Relaxed crystal structures

NaPrMn2O6 (Pmn21), relaxed in r2SCAN:
{"group": "Pmn2_1", "cell": {"a": 7.454, "b": 5.276, "c": 5.301}, "sites": [["Na", "2a", 0, 0.2694, 0.504], ["Pr", "2a", 0, 0.7663, 0.9956], ["Mn", "4b", 0.2502, 0.7487, 0.4993], ["O", "2a", 0, 0.2459, 0.0627], ["O", "2a", 0, 0.7448, 0.4448], ["O", "4b", 0.217, 0.0235, 0.7258], ["O", "4b", 0.2788, 0.4803, 0.2691]]}

NaPrTc2O6 (Pmn21), relaxed in r2SCAN:
{"group": "Pmn2_1", "cell": {"a": 7.787, "b": 5.549, "c": 5.472}, "sites": [["Na", "2a", 0, 0.2885, 0.507], ["Pr", "2a", 0, 0.7939, 0.989], ["Tc", "4b", 0.2507, 0.7464, 0.499], ["O", "2a", 0, 0.2337, 0.0787], ["O", "2a", 0, 0.7311, 0.4182], ["O", "4b", 0.2086, 0.0374, 0.7099], ["O", "4b", 0.292, 0.4594, 0.2908]]}

NaPrTc2O6 (Pmn21), relaxed in r2SCANh:
{"group": "Pmn2_1", "cell": {"a": 7.777, "b": 5.541, "c": 5.468}, "sites": [["Na", "2a", 0, 0.2863, 0.507], ["Pr", "2a", 0, 0.7932, 0.9898], ["Tc", "4b", 0.2506, 0.7461, 0.4996], ["O", "2a", 0, 0.2335, 0.0781], ["O", "2a", 0, 0.7312, 0.4198], ["O", "4b", 0.2091, 0.0366, 0.7115], ["O", "4b", 0.2916, 0.4598, 0.291]]}

NaBiTc2O6 (R32), relaxed in HSE06:
{"group": "R32", "cell": {"a": 5.53, "c": 13.257}, "sites": [["Na", "3a", 0, 0, 0], ["Bi", "3b", 0, 0, 0.5], ["Tc", "6c", 0, 0, 0.2514], ["O", "9d", 0.5761, 0, 0], ["O", "9e", 0.4164, 0, 0.5]]}

NaPrMn2O6 (R32), relaxed in HSE06:
{"group": "R32", "cell": {"a": 5.286, "c": 12.816}, "sites": [["Na", "3a", 0, 0, 0], ["Pr", "3b", 0, 0, 0.5], ["Mn", "6c", 0, 0, 0.2501], ["O", "9d", 0.5518, 0, 0], ["O", "9e", 0.4539, 0, 0.5]]}

NaYMn2O6 (R32), relaxed in r2SCAN:
{"group": "R32", "cell": {"a": 5.254, "c": 12.593}, "sites": [["Na", "3a", 0, 0, 0], ["Y", "3b", 0, 0, 0.5], ["Mn", "6c", 0, 0, 0.2503], ["O", "9d", 0.5688, 0, 0], ["O", "9e", 0.4242, 0, 0.5]]}

NaMn2SbO6 (C2/m), relaxed in r2SCAN:
{"group": "C2/m", "cell": {"a": 5.118, "b": 9.348, "c": 5.782, "beta": 102.91}, "sites": [["Na", "2a", 0, 0, 0], ["Mn", "4h", 0, 0.1656, 0.5], ["Sb", "2d", 0, 0.5, 0.5], ["O", "4i", 0.2227, 0, 0.6896], ["O", "8j", 0.2281, 0.342, 0.6761]]}
